Relaxed point defects in Ba2MgSe3 (Pnma)

Each is one defect in a periodic cell, named by the atoms that it adds and removes. Nearby atoms may have rearranged, and its site needn't be the most stable one. Unless it was free, the lattice is the bulk crystal's, which may come from another functional.

One Se vacancy (Ba24Mg12Se35, charge +2), loosely relaxed in r2SCAN+rVV10:
71
Lattice="-9.1995 -4.4779 0 -9.1995 8.9559 0 0 -4.4779 -17.8233" pbc="T T T"
Ba -11.376 -3.349 -17.035
Ba -2.18 -3.335 -17.032
Ba -11.199 1.102 -16.971
Mg -14.694 1.125 -16.581
Se -7.978 -7.844 -16.495
Se -8.057 -3.339 -16.525
Se -8.002 1.1 -16.499
Se -4.48 -5.59 -15.983
Se -13.667 -1.105 -15.951
Se -4.536 -1.116 -16.05
Mg -5.732 -3.353 -15.506
Mg -5.693 1.13 -15.469
Ba -8.412 -5.555 -14.104
Ba -8.421 3.328 -14.065
Ba -8.381 -1.126 -13.967
Se -10.791 -3.395 -13.755
Se -1.567 -3.334 -13.77
Se -10.791 1.132 -13.745
Se -6.209 -3.422 -12.974
Se -6.212 1.202 -12.952
Ba -12.916 3.438 -12.76
Ba -12.887 -1.2 -12.716
Ba -3.836 -1.122 -12.727
Mg -10.275 -3.422 -11.218
Mg -1.093 -3.322 -11.235
Mg -10.348 1.137 -11.226
Se -8.975 -5.64 -10.741
Se -9.173 -1.117 -10.656
Se -9.091 3.383 -10.719
Se -12.782 1.143 -10.331
Se -12.602 -3.416 -10.2
Se -3.404 -3.35 -10.208
Ba -6.732 -3.347 -9.695
Ba -6.756 1.11 -9.692
Ba -16.023 1.109 -9.505
Ba -11.678 -1.121 -8.127
Ba -11.678 3.352 -8.09
Ba -2.473 -1.14 -8.041
Se -5.771 -1.119 -7.601
Se -5.766 3.325 -7.582
Se -14.964 3.382 -7.576
Se -9.305 -3.367 -7.195
Se -9.32 1.127 -7.208
Se -9.272 5.587 -7.15
Mg -8.097 -5.577 -6.552
Mg -8.108 -1.117 -6.598
Mg -8.086 3.323 -6.534
Ba -5.413 -3.346 -5.066
Ba -14.582 1.118 -5.05
Ba -5.374 1.099 -5.061
Se -3.008 -1.174 -4.759
Se -12.184 -1.125 -4.849
Se -12.216 3.404 -4.788
Se -7.616 -1.118 -4.084
Se -16.79 3.37 -4.054
Se -7.57 3.335 -4.037
Ba -10.015 -3.364 -3.825
Ba -10.016 1.133 -3.83
Ba -9.967 5.582 -3.803
Mg -12.707 -1.121 -2.343
Mg -12.698 3.368 -2.268
Mg -3.517 -1.133 -2.248
Se -13.889 1.128 -1.701
Se -4.694 1.113 -1.693
Se -13.963 5.593 -1.457
Se -10.399 -1.113 -1.293
Se -10.364 3.368 -1.277
Se -10.388 7.834 -1.256
Ba -7.187 -1.021 -0.887
Ba -16.362 3.253 -0.87
Ba -7.035 3.353 -0.798

One Se vacancy (Ba24Mg12Se35, charge +1, atomic moments summing to 0.2 μB), loosely relaxed in r2SCAN+rVV10:
71
Lattice="-9.1995 -4.4779 0 -9.1995 8.9559 0 0 -4.4779 -17.8233" pbc="T T T"
Ba -11.376 -3.356 -17.052
Ba -11.357 1.118 -17.059
Ba -2.181 -3.345 -17.039
Se -8.017 -7.844 -16.463
Se -8.056 -3.367 -16.539
Se -8.05 1.114 -16.534
Se -4.55 -1.119 -16.061
Se -4.545 -5.6 -16.045
Se -13.734 -1.12 -16.039
Mg -5.749 -3.352 -15.486
Mg -14.896 1.113 -15.485
Mg -5.744 1.117 -15.48
Ba -8.452 -5.58 -14.058
Ba -8.442 -1.122 -14.014
Ba -8.465 3.336 -14.045
Se -10.847 -3.374 -13.773
Se -1.644 -3.353 -13.768
Se -10.86 1.126 -13.788
Se -6.259 -3.391 -12.967
Se -6.262 1.161 -12.964
Ba -13.021 3.387 -12.759
Ba -13.004 -1.154 -12.735
Ba -3.861 -1.12 -12.724
Mg -10.319 -3.386 -11.25
Mg -1.139 -3.343 -11.252
Mg -10.368 1.126 -11.267
Se -9.068 -5.622 -10.711
Se -9.173 -1.112 -10.675
Se -9.128 3.369 -10.706
Se -12.746 1.129 -10.291
Se -12.635 -3.38 -10.211
Se -3.444 -3.362 -10.208
Ba -6.764 -3.343 -9.684
Ba -6.776 1.113 -9.691
Ba -16.011 1.119 -9.595
Ba -11.65 -1.117 -8.129
Ba -2.44 -1.128 -8.097
Ba -11.651 3.344 -8.12
Se -5.751 -1.111 -7.614
Se -5.758 3.349 -7.607
Se -14.957 3.368 -7.602
Se -9.273 -3.357 -7.185
Se -9.282 1.117 -7.192
Se -9.253 5.595 -7.165
Mg -8.067 -1.12 -6.568
Mg -8.073 3.337 -6.548
Mg -17.271 3.375 -6.54
Ba -5.348 -3.349 -5.079
Ba -14.55 1.119 -5.071
Ba -5.347 1.109 -5.079
Se -12.146 -1.124 -4.853
Se -12.141 3.361 -4.859
Se -2.934 -1.125 -4.84
Se -7.552 -1.118 -4.058
Se -7.544 3.35 -4.053
Se -16.743 3.361 -4.042
Ba -9.95 -3.354 -3.817
Ba -9.956 1.117 -3.817
Ba -9.948 5.594 -3.8
Mg -12.653 3.359 -2.35
Mg -12.655 -1.124 -2.342
Mg -3.448 -1.12 -2.333
Se -13.851 1.122 -1.732
Se -4.654 1.113 -1.725
Se -13.852 5.597 -1.721
Se -10.342 -1.125 -1.285
Se -10.345 3.355 -1.291
Se -10.336 7.856 -1.275
Ba -7.03 -1.129 -0.804
Ba -16.222 3.354 -0.792
Ba -7.027 3.35 -0.803

One Ba vacancy (Ba23Mg12Se36, charge -2), relaxed in r2SCAN+rVV10:
71
Lattice="-9.1995 -4.4779 0 -9.1995 8.9559 0 0 -4.4779 -17.8233" pbc="T T T"
Ba -11.374 -3.357 -17.025
Ba -2.161 -3.345 -17.01
Ba -11.374 1.125 -17.024
Se -8.062 -7.84 -16.579
Se -8.043 -3.37 -16.533
Se -8.045 1.114 -16.547
Se -4.529 -5.59 -16.115
Se -13.753 -1.122 -16.125
Se -4.536 -1.122 -16.076
Mg -5.729 -3.37 -15.476
Mg -14.958 1.128 -15.487
Mg -5.736 1.124 -15.482
Ba -8.457 -5.606 -13.96
Ba -8.446 -1.124 -14
Ba -8.448 3.37 -13.962
Se -10.894 -3.313 -13.787
Se -10.859 1.088 -13.802
Se -1.654 -3.37 -13.749
Se -6.235 -3.357 -12.982
Se -15.467 1.144 -13.029
Se -6.25 1.101 -12.988
Ba -13.129 -1.057 -12.683
Ba -3.812 -1.128 -12.68
Ba -13.053 3.307 -12.647
Mg -10.368 -3.312 -11.266
Mg -10.349 1.094 -11.254
Mg -10.237 5.587 -11.198
Se -9.239 -5.525 -10.687
Se -9.092 -1.13 -10.668
Se -9.181 3.303 -10.687
Se -3.417 -3.364 -10.207
Se -12.679 -3.325 -10.211
Se -12.625 1.077 -10.21
Ba -6.766 -3.503 -9.696
Ba -6.777 1.272 -9.688
Ba -11.648 3.321 -8.156
Ba -11.657 -1.102 -8.136
Ba -2.428 -1.114 -8.146
Se -5.763 -1.117 -7.668
Se -14.899 3.355 -7.572
Se -5.703 3.365 -7.562
Se -9.253 -3.376 -7.147
Se -9.243 1.134 -7.137
Se -9.388 5.599 -7.08
Mg -8.052 -1.124 -6.601
Mg -17.224 3.282 -6.636
Mg -8.031 3.435 -6.633
Ba -14.538 1.118 -5.154
Ba -5.348 -3.384 -5.141
Ba -5.366 1.147 -5.137
Se -12.107 -1.122 -4.836
Se -2.962 -1.101 -4.843
Se -12.128 3.341 -4.819
Se -7.533 -1.124 -4.067
Se -16.747 3.343 -4.06
Se -7.551 3.378 -4.051
Ba -9.931 -3.37 -3.83
Ba -9.93 1.13 -3.826
Ba -9.96 5.601 -3.815
Mg -12.644 -1.117 -2.349
Mg -3.464 -1.11 -2.345
Mg -12.653 3.345 -2.334
Se -13.857 1.108 -1.742
Se -4.657 1.131 -1.741
Se -13.852 5.596 -1.747
Se -10.341 -1.113 -1.282
Se -10.346 3.357 -1.265
Se -10.359 7.85 -1.277
Ba -7.026 -1.122 -0.799
Ba -16.231 3.347 -0.808
Ba -7.024 3.351 -0.798

One Ba vacancy (Ba23Mg12Se36, charge -1, atomic moments summing to 0.6 μB), relaxed in r2SCAN+rVV10:
71
Lattice="-9.1995 -4.4779 0 -9.1995 8.9559 0 0 -4.4779 -17.8233" pbc="T T T"
Ba -11.369 -3.357 -17.026
Ba -2.159 -3.347 -17.012
Ba -11.371 1.125 -17.035
Se -8.058 -7.838 -16.562
Se -8.042 -3.369 -16.533
Se -8.049 1.112 -16.537
Se -4.525 -5.593 -16.113
Se -13.749 -1.12 -16.126
Se -4.536 -1.121 -16.077
Mg -5.728 -3.37 -15.475
Mg -14.95 1.128 -15.481
Mg -5.735 1.124 -15.479
Ba -8.455 -5.597 -13.959
Ba -8.446 -1.135 -14.01
Ba -8.441 3.371 -13.98
Se -10.894 -3.314 -13.785
Se -10.86 1.094 -13.791
Se -1.65 -3.373 -13.738
Se -6.236 -3.349 -12.974
Se -15.462 1.138 -13.011
Se -6.262 1.099 -12.981
Ba -13.13 -1.079 -12.7
Ba -3.813 -1.123 -12.681
Ba -13.066 3.326 -12.669
Mg -10.37 -3.317 -11.269
Mg -10.33 1.081 -11.271
Mg -10.237 5.598 -11.193
Se -9.232 -5.523 -10.67
Se -9.095 -1.131 -10.654
Se -9.201 3.296 -10.669
Se -3.422 -3.375 -10.205
Se -12.677 -3.314 -10.202
Se -12.625 1.09 -10.206
Ba -6.773 -3.495 -9.701
Ba -6.775 1.243 -9.692
Ba -11.623 -1.113 -8.123
Ba -2.434 -1.112 -8.146
Ba -11.635 3.338 -8.133
Se -5.758 -1.121 -7.665
Se -14.89 3.335 -7.56
Se -5.688 3.401 -7.568
Se -9.244 -3.374 -7.156
Se -9.234 1.136 -7.149
Se -9.396 5.6 -7.092
Mg -17.243 3.279 -6.654
Mg -8.043 3.444 -6.653
Mg -8.048 -1.125 -6.596
Ba -5.352 -3.36 -5.124
Ba -14.535 1.119 -5.108
Ba -5.369 1.122 -5.122
Se -12.125 -1.128 -4.84
Se -2.961 -1.103 -4.843
Se -12.146 3.345 -4.821
Se -7.541 -1.125 -4.065
Se -16.742 3.347 -4.086
Se -7.543 3.374 -4.083
Ba -9.935 -3.368 -3.836
Ba -9.933 1.127 -3.835
Ba -9.962 5.6 -3.824
Mg -12.65 -1.122 -2.341
Mg -3.464 -1.108 -2.341
Mg -12.66 3.349 -2.327
Se -13.856 5.598 -1.75
Se -13.858 1.109 -1.738
Se -4.667 1.129 -1.745
Se -10.34 -1.113 -1.295
Se -10.338 3.355 -1.288
Se -10.348 7.851 -1.294
Ba -7.029 -1.123 -0.795
Ba -16.233 3.348 -0.803
Ba -7.027 3.352 -0.795

One Mg vacancy (Ba24Mg11Se36, charge -1, atomic moments summing to 0.6 μB), relaxed in r2SCAN+rVV10:
71
Lattice="-9.1995 -4.4779 0 -9.1995 8.9559 0 0 -4.4779 -17.8233" pbc="T T T"
Ba -11.38 -3.356 -17.024
Ba -2.203 -3.36 -16.999
Ba -11.63 1.118 -16.966
Se -8.056 -3.335 -16.539
Se -8.089 1.085 -16.536
Se -8.019 -7.833 -16.435
Se -4.543 -5.459 -16.104
Se -13.738 -1.267 -16.109
Se -4.532 -1.116 -16.09
Mg -5.729 -3.32 -15.494
Mg -5.75 1.084 -15.501
Ba -8.384 -5.591 -14.017
Ba -8.47 -1.116 -14.028
Ba -8.393 3.346 -14.032
Se -10.838 -3.373 -13.763
Se -1.629 -3.354 -13.753
Se -10.841 1.132 -13.772
Se -6.265 -3.314 -12.964
Se -15.516 1.116 -12.984
Se -6.262 1.079 -12.965
Ba -13.092 -1.103 -12.862
Ba -13.093 3.341 -12.857
Ba -3.835 -1.124 -12.739
Mg -1.144 -3.374 -11.263
Mg -10.347 -3.347 -11.268
Mg -10.369 1.121 -11.272
Se -9.157 -5.594 -10.646
Se -9.151 -1.11 -10.648
Se -9.151 3.341 -10.638
Se -12.658 -3.356 -10.219
Se -3.459 -3.375 -10.214
Se -12.701 1.111 -10.249
Ba -6.772 -3.36 -9.713
Ba -16 1.122 -9.706
Ba -6.768 1.123 -9.718
Ba -11.631 -1.122 -8.149
Ba -2.427 -1.126 -8.137
Ba -11.639 3.342 -8.147
Se -5.75 -1.117 -7.626
Se -14.955 3.358 -7.619
Se -5.752 3.36 -7.624
Se -9.248 -3.361 -7.153
Se -9.26 1.114 -7.162
Se -9.266 5.595 -7.152
Mg -8.062 3.354 -6.566
Mg -8.053 -1.122 -6.547
Mg -17.256 3.352 -6.538
Ba -5.336 -3.357 -5.097
Ba -14.538 1.11 -5.099
Ba -5.337 1.117 -5.098
Se -12.112 -1.129 -4.869
Se -2.921 -1.119 -4.852
Se -12.124 3.353 -4.868
Se -7.54 3.354 -4.061
Se -7.523 -1.12 -4.039
Se -16.717 3.349 -4.029
Ba -9.921 -3.37 -3.784
Ba -9.935 1.118 -3.789
Ba -9.941 5.6 -3.77
Mg -12.649 3.345 -2.352
Mg -12.625 -1.133 -2.349
Mg -3.431 -1.101 -2.332
Se -13.841 1.095 -1.796
Se -4.651 1.133 -1.787
Se -13.845 5.602 -1.793
Se -10.313 -1.139 -1.286
Se -10.364 3.387 -1.274
Se -10.334 7.832 -1.241
Ba -7.035 3.36 -0.794
Ba -6.94 -1.131 -0.694
Ba -16.148 3.355 -0.679

One interstitial Se atom (Ba24Mg12Se37, charge -2), loosely relaxed in r2SCAN+rVV10:
73
Lattice="-9.1995 -4.4779 0 -9.1995 8.9559 0 0 -4.4779 -17.8233" pbc="T T T"
Ba -2.26 -3.468 -17.123
Ba -11.459 -3.279 -17.118
Ba -11.396 1.14 -17.005
Se -8.101 -3.353 -16.587
Se -8.145 1.202 -16.555
Se -8.042 -7.932 -16.548
Se -4.965 -1.072 -16.221
Se -4.613 -5.625 -16.061
Se -13.756 -1.1 -16.078
Se -10.909 -5.623 -15.462
Mg -5.832 -3.357 -15.511
Mg -14.99 1.09 -15.461
Mg -5.827 1.182 -15.493
Ba -8.335 -1.078 -14.043
Ba -8.412 3.322 -13.968
Ba -8.405 -5.582 -13.916
Se -10.829 1.111 -13.712
Se -1.582 -3.733 -13.531
Se -10.72 -2.987 -13.536
Se -6.162 -3.297 -12.969
Ba -3.586 -1.11 -12.993
Se -6.165 1.119 -12.96
Se -15.457 1.075 -12.936
Ba -13.042 -1.096 -12.687
Ba -13.087 3.318 -12.69
Mg -10.284 1.113 -11.215
Mg -10.276 -3.261 -11.126
Mg -10.298 5.496 -11.128
Se -9.139 -5.601 -10.586
Se -9.026 -1.061 -10.495
Se -9.039 3.294 -10.481
Se -12.616 -3.356 -10.151
Se -12.615 1.112 -10.163
Se -3.435 -3.38 -10.145
Ba -6.708 -3.337 -9.746
Ba -15.945 1.122 -9.715
Ba -6.676 1.113 -9.726
Ba -11.604 -1.115 -8.104
Ba -2.418 -1.129 -8.141
Ba -11.606 3.338 -8.105
Se -5.728 -1.126 -7.618
Se -14.94 3.365 -7.64
Se -5.729 3.37 -7.632
Se -9.243 -3.359 -7.17
Se -9.235 5.599 -7.175
Se -9.243 1.112 -7.115
Mg -8.041 -1.125 -6.587
Mg -17.248 3.365 -6.599
Mg -8.042 3.35 -6.604
Ba -5.356 -3.355 -5.124
Ba -14.558 1.121 -5.132
Ba -5.363 1.111 -5.124
Se -12.167 -1.123 -4.894
Se -2.944 -1.129 -4.896
Se -12.15 3.362 -4.883
Se -7.532 -1.133 -4.072
Se -16.735 3.363 -4.093
Se -7.535 3.359 -4.094
Ba -9.937 5.596 -3.866
Ba -9.959 -3.357 -3.842
Ba -9.952 1.112 -3.817
Mg -12.698 -1.134 -2.379
Mg -3.481 -1.133 -2.388
Mg -12.678 3.378 -2.377
Se -13.887 1.134 -1.834
Se -4.706 1.095 -1.817
Se -13.891 5.601 -1.786
Se -10.378 -1.138 -1.421
Se -10.365 3.447 -1.37
Se -10.347 7.766 -1.397
Ba -16.246 3.352 -0.81
Ba -7.121 3.373 -0.791
Ba -7.114 -1.146 -0.739

One interstitial Se atom (Ba24Mg12Se37, charge -1, atomic moments summing to 0.6 μB), loosely relaxed in r2SCAN+rVV10:
73
Lattice="-9.1995 -4.4779 0 -9.1995 8.9559 0 0 -4.4779 -17.8233" pbc="T T T"
Ba -11.418 -3.363 -17.057
Ba -2.238 -3.39 -17.1
Ba -11.386 1.134 -17.007
Se -8.083 -3.373 -16.558
Se -8.114 1.177 -16.561
Se -8.045 -7.891 -16.54
Se -4.869 -1.084 -16.274
Se -4.605 -5.613 -16.051
Se -13.744 -1.115 -16.096
Mg -5.783 -3.332 -15.514
Mg -14.962 1.08 -15.489
Mg -5.787 1.158 -15.516
Se -10.938 -5.668 -15.013
Ba -8.357 -1.065 -14.053
Ba -8.403 3.309 -14.014
Ba -8.195 -5.568 -13.93
Se -1.638 -3.75 -13.695
Se -10.78 -2.971 -13.689
Se -10.837 1.124 -13.736
Se -6.16 -3.263 -12.96
Se -6.185 1.127 -12.976
Se -15.441 1.041 -12.948
Ba -13.048 -1.087 -12.696
Ba -3.738 -1.092 -12.743
Ba -13.098 3.303 -12.689
Mg -10.294 -3.278 -11.237
Mg -10.304 1.115 -11.242
Mg -10.312 5.529 -11.237
Se -9.157 -5.598 -10.687
Se -9.057 -1.083 -10.578
Se -9.078 3.326 -10.578
Se -12.608 -3.35 -10.18
Se -3.424 -3.375 -10.181
Se -12.622 1.114 -10.168
Ba -6.738 -3.341 -9.723
Ba -15.96 1.119 -9.706
Ba -6.716 1.121 -9.724
Ba -11.604 -1.12 -8.112
Ba -2.411 -1.126 -8.137
Ba -11.609 3.349 -8.113
Se -5.73 -1.12 -7.63
Se -14.943 3.365 -7.641
Se -5.734 3.365 -7.635
Se -9.24 -3.362 -7.181
Se -9.243 1.114 -7.154
Se -9.24 5.602 -7.178
Mg -8.042 -1.123 -6.584
Mg -17.247 3.36 -6.582
Mg -8.047 3.353 -6.595
Ba -5.358 -3.358 -5.113
Ba -14.557 1.12 -5.117
Ba -5.362 1.115 -5.115
Se -12.159 -1.125 -4.881
Se -2.945 -1.129 -4.886
Se -12.149 3.361 -4.872
Se -7.543 -1.128 -4.071
Se -16.745 3.359 -4.079
Se -7.55 3.357 -4.089
Ba -9.961 -3.359 -3.832
Ba -9.96 1.115 -3.821
Ba -9.951 5.593 -3.831
Mg -12.696 -1.126 -2.367
Mg -3.476 -1.126 -2.375
Mg -12.681 3.362 -2.359
Se -13.887 1.126 -1.806
Se -4.693 1.101 -1.798
Se -13.878 5.602 -1.774
Se -10.375 -1.129 -1.362
Se -10.381 3.39 -1.316
Se -10.359 7.805 -1.343
Ba -7.074 -1.14 -0.762
Ba -16.243 3.359 -0.811
Ba -7.114 3.358 -0.808

One interstitial Ba atom (Ba25Mg12Se36, charge +2), relaxed in r2SCAN+rVV10:
73
Lattice="-9.1995 -4.4779 0 -9.1995 8.9559 0 0 -4.4779 -17.8233" pbc="T T T"
Ba -11.634 -3.711 -17.313
Ba -11.67 1.486 -17.337
Ba -2.14 -3.366 -17.027
Se -8.012 -7.873 -16.549
Se -8.072 -3.353 -16.515
Se -8.009 1.116 -16.506
Se -4.605 -5.565 -16.053
Se -13.608 -1.115 -16.094
Se -4.587 -1.145 -16
Ba -10.205 -1.103 -15.887
Mg -14.93 1.094 -15.452
Mg -5.767 -3.359 -15.437
Mg -5.697 1.151 -15.43
Ba -8.393 -5.619 -13.996
Ba -8.411 3.37 -13.979
Se -1.601 -3.368 -13.779
Se -10.742 -3.305 -13.717
Se -10.724 1.081 -13.712
Ba -8.017 -1.119 -13.446
Se -15.395 1.109 -12.963
Se -6.103 -3.451 -12.903
Se -6.092 1.225 -12.911
Ba -3.701 -1.124 -12.665
Ba -12.945 3.319 -12.69
Ba -12.981 -1.072 -12.592
Mg -10.268 -3.353 -11.162
Mg -10.277 1.133 -11.15
Mg -10.275 5.58 -11.25
Se -9.089 -5.603 -10.687
Se -9.071 3.357 -10.657
Se -9.076 -1.111 -10.49
Se -12.587 -3.354 -10.18
Se -3.378 -3.379 -10.203
Se -12.597 1.127 -10.165
Ba -15.93 1.132 -9.698
Ba -6.672 -3.396 -9.644
Ba -6.687 1.163 -9.635
Ba -11.59 -1.122 -8.088
Ba -2.358 -1.136 -8.136
Ba -11.565 3.366 -8.102
Se -5.682 -1.11 -7.646
Se -14.875 3.334 -7.621
Se -5.704 3.388 -7.62
Se -9.174 -3.37 -7.213
Se -9.2 1.129 -7.171
Se -9.202 5.601 -7.177
Mg -7.998 -1.119 -6.608
Mg -17.193 3.347 -6.585
Mg -8.016 3.368 -6.572
Ba -5.312 -3.357 -5.169
Ba -14.511 1.112 -5.15
Ba -5.337 1.123 -5.156
Se -12.099 -1.134 -4.911
Se -2.905 -1.108 -4.931
Se -12.092 3.353 -4.861
Se -7.49 -1.117 -4.086
Se -16.676 3.346 -4.071
Se -7.525 3.363 -4.051
Ba -9.871 -3.364 -3.942
Ba -9.905 1.105 -3.871
Ba -9.914 5.615 -3.874
Mg -12.647 -1.209 -2.472
Mg -3.463 -1.044 -2.487
Mg -12.68 3.363 -2.409
Se -13.847 1.075 -1.821
Se -13.874 5.637 -1.836
Se -4.672 1.114 -1.745
Se -10.326 -1.227 -1.397
Se -10.332 7.94 -1.408
Se -10.415 3.371 -1.236
Ba -6.96 3.342 -0.852
Ba -7.035 -1.127 -0.824
Ba -16.231 3.35 -0.838

One interstitial Ba atom (Ba25Mg12Se36, charge +1, atomic moments summing to 0.3 μB), relaxed in r2SCAN+rVV10:
73
Lattice="-9.1995 -4.4779 0 -9.1995 8.9559 0 0 -4.4779 -17.8233" pbc="T T T"
Ba -11.675 -3.708 -17.303
Ba -11.699 1.476 -17.317
Ba -2.184 -3.362 -17.028
Se -8.024 -7.872 -16.538
Se -8.076 -3.344 -16.499
Se -8.014 1.109 -16.488
Se -13.635 -1.114 -16.078
Se -4.628 -5.568 -16.038
Se -4.611 -1.152 -15.982
Ba -10.218 -1.107 -15.92
Mg -14.934 1.093 -15.452
Mg -5.764 -3.366 -15.431
Mg -5.694 1.154 -15.429
Ba -8.412 -5.622 -14.011
Ba -8.415 3.372 -13.998
Se -1.604 -3.373 -13.773
Se -10.741 -3.299 -13.72
Se -10.722 1.077 -13.712
Ba -8.027 -1.109 -13.482
Se -15.394 1.113 -12.954
Se -6.108 -3.454 -12.894
Se -6.089 1.225 -12.904
Ba -3.698 -1.12 -12.687
Ba -12.945 3.32 -12.718
Ba -12.982 -1.074 -12.623
Mg -10.275 5.584 -11.257
Mg -10.267 -3.354 -11.178
Mg -10.271 1.13 -11.165
Se -9.085 -5.603 -10.675
Se -9.073 3.359 -10.652
Se -9.074 -1.114 -10.496
Se -12.581 -3.352 -10.176
Se -3.377 -3.379 -10.201
Se -12.591 1.127 -10.169
Ba -6.675 -3.392 -9.651
Ba -15.93 1.132 -9.705
Ba -6.689 1.16 -9.647
Ba -11.587 -1.121 -8.094
Ba -2.358 -1.135 -8.142
Ba -11.563 3.365 -8.107
Se -5.682 -1.11 -7.645
Se -14.877 3.335 -7.626
Se -5.701 3.388 -7.624
Se -9.178 -3.368 -7.206
Se -9.201 1.127 -7.167
Se -9.2 5.601 -7.171
Mg -7.996 -1.119 -6.598
Mg -17.192 3.35 -6.579
Mg -8.011 3.366 -6.567
Ba -5.317 -3.358 -5.161
Ba -14.511 1.116 -5.143
Ba -5.334 1.121 -5.145
Se -12.099 -1.132 -4.915
Se -2.902 -1.112 -4.933
Se -12.091 3.356 -4.867
Se -7.483 -1.115 -4.084
Se -16.672 3.347 -4.072
Se -7.509 3.361 -4.055
Ba -9.864 -3.362 -3.908
Ba -9.896 1.106 -3.839
Ba -9.899 5.612 -3.844
Mg -12.638 -1.201 -2.466
Mg -3.451 -1.051 -2.479
Mg -12.667 3.363 -2.404
Se -13.869 5.633 -1.854
Se -13.845 1.084 -1.842
Se -4.658 1.114 -1.766
Se -10.317 -1.214 -1.406
Se -10.32 7.925 -1.414
Se -10.379 3.37 -1.278
Ba -7.025 -1.127 -0.805
Ba -16.213 3.349 -0.816
Ba -6.936 3.343 -0.832

One interstitial Mg atom (Ba24Mg13Se36, charge +2), relaxed in r2SCAN+rVV10:
73
Lattice="-9.1995 -4.4779 0 -9.1995 8.9559 0 0 -4.4779 -17.8233" pbc="T T T"
Mg -5.276 -3.359 -17.492
Ba -11.36 -3.349 -17.056
Ba -11.348 1.119 -17.045
Ba -1.849 -3.376 -16.912
Se -7.726 -3.373 -16.624
Se -7.95 -7.831 -16.506
Se -8.064 1.106 -16.534
Se -4.484 -5.418 -16.083
Se -4.493 -1.3 -16.092
Se -13.716 -1.137 -16.113
Mg -14.856 1.126 -15.489
Mg -5.743 1.104 -15.537
Mg -5.686 -3.359 -14.934
Ba -8.482 -1.088 -13.98
Ba -8.405 3.347 -13.958
Ba -8.443 -5.635 -13.934
Se -10.818 -3.388 -13.831
Se -10.866 1.15 -13.777
Se -1.645 -3.374 -13.696
Se -15.389 1.147 -13.009
Se -6.197 1.068 -13.038
Se -6.363 -3.345 -12.669
Ba -13.019 -1.131 -12.74
Ba -3.791 -1.116 -12.598
Ba -13.008 3.347 -12.583
Mg -10.324 -3.351 -11.278
Mg -10.353 1.115 -11.238
Mg -10.345 5.576 -11.169
Se -9.173 -5.603 -10.657
Se -9.16 -1.116 -10.675
Se -9.13 3.34 -10.659
Se -12.639 -3.354 -10.229
Se -12.662 1.104 -10.2
Se -3.467 -3.379 -10.15
Ba -6.768 1.107 -9.757
Ba -15.972 1.134 -9.731
Ba -6.839 -3.384 -9.552
Ba -11.647 -1.128 -8.141
Ba -2.445 -1.121 -8.123
Ba -11.665 3.332 -8.091
Se -5.768 3.368 -7.689
Se -5.77 -1.109 -7.649
Se -14.97 3.317 -7.595
Se -9.288 -3.38 -7.165
Se -9.284 1.114 -7.216
Se -9.3 5.599 -7.208
Mg -8.092 3.365 -6.674
Mg -8.102 -1.124 -6.639
Mg -17.286 3.328 -6.561
Ba -5.419 1.121 -5.264
Ba -5.4 -3.369 -5.127
Ba -14.596 1.1 -5.134
Se -12.19 -1.132 -4.878
Se -3.002 -1.131 -4.871
Se -12.207 3.344 -4.841
Se -7.604 3.349 -4.158
Se -7.608 -1.125 -4.138
Se -16.777 3.341 -4.043
Ba -10.007 -3.384 -3.884
Ba -9.991 1.122 -3.903
Ba -10.002 5.59 -3.898
Mg -3.468 -1.187 -2.38
Mg -12.702 -1.075 -2.402
Mg -12.726 3.348 -2.355
Se -4.781 1.106 -2.017
Se -13.9 1.098 -1.696
Se -13.899 5.6 -1.708
Se -10.428 -1.143 -1.295
Se -10.412 3.346 -1.31
Se -10.383 7.857 -1.297
Ba -7.234 -1.318 -1.006
Ba -7.258 3.541 -1
Ba -16.245 3.341 -0.804

One interstitial Mg atom (Ba24Mg13Se36, charge +1, atomic moments summing to 0.3 μB), relaxed in r2SCAN+rVV10:
73
Lattice="-9.1995 -4.4779 0 -9.1995 8.9559 0 0 -4.4779 -17.8233" pbc="T T T"
Mg -5.249 -3.359 -17.49
Ba -11.446 -3.359 -17.039
Ba -11.413 1.119 -17.022
Ba -1.881 -3.378 -16.893
Se -7.718 -3.372 -16.615
Se -7.959 -7.834 -16.484
Se -8.074 1.118 -16.514
Se -4.498 -5.451 -16.09
Se -4.516 -1.269 -16.098
Se -13.74 -1.142 -16.096
Mg -14.829 1.125 -15.485
Mg -5.721 1.1 -15.532
Mg -5.651 -3.363 -14.953
Ba -8.434 -5.631 -13.96
Ba -8.47 -1.092 -14.004
Ba -8.405 3.343 -13.972
Se -10.801 -3.387 -13.821
Se -10.844 1.138 -13.761
Se -1.643 -3.371 -13.69
Se -15.409 1.143 -12.991
Se -6.214 1.07 -13.019
Ba -13.032 -1.132 -12.781
Se -6.344 -3.354 -12.683
Ba -3.801 -1.108 -12.642
Ba -13.009 3.333 -12.625
Mg -10.32 -3.349 -11.283
Mg -10.345 1.109 -11.241
Mg -10.344 5.576 -11.178
Se -9.17 -5.603 -10.654
Se -9.148 -1.12 -10.664
Se -9.132 3.34 -10.647
Se -12.638 -3.355 -10.235
Se -3.466 -3.38 -10.156
Se -12.659 1.102 -10.204
Ba -6.766 1.111 -9.766
Ba -15.97 1.135 -9.74
Ba -6.832 -3.384 -9.568
Ba -11.643 -1.129 -8.15
Ba -2.443 -1.12 -8.134
Ba -11.663 3.332 -8.102
Se -5.771 -1.108 -7.653
Se -5.77 3.367 -7.69
Se -14.97 3.32 -7.599
Se -9.283 -3.38 -7.162
Se -9.28 1.115 -7.206
Se -9.298 5.601 -7.198
Mg -8.09 3.368 -6.662
Mg -8.099 -1.124 -6.628
Mg -17.282 3.329 -6.552
Ba -5.415 1.122 -5.263
Ba -5.394 -3.366 -5.123
Ba -14.59 1.104 -5.133
Se -12.189 -1.132 -4.888
Se -2.999 -1.126 -4.881
Se -12.199 3.348 -4.852
Se -7.598 -1.123 -4.131
Se -7.597 3.351 -4.148
Se -16.769 3.343 -4.038
Ba -10.004 -3.38 -3.865
Ba -9.991 1.118 -3.872
Ba -10.002 5.594 -3.867
Mg -3.468 -1.178 -2.382
Mg -12.702 -1.08 -2.405
Mg -12.721 3.351 -2.36
Se -4.787 1.109 -2.03
Se -13.909 1.102 -1.738
Se -13.903 5.602 -1.742
Se -10.427 -1.148 -1.307
Se -10.413 3.343 -1.313
Se -10.381 7.857 -1.311
Ba -7.235 -1.322 -0.972
Ba -7.262 3.549 -0.961
Ba -16.237 3.345 -0.768
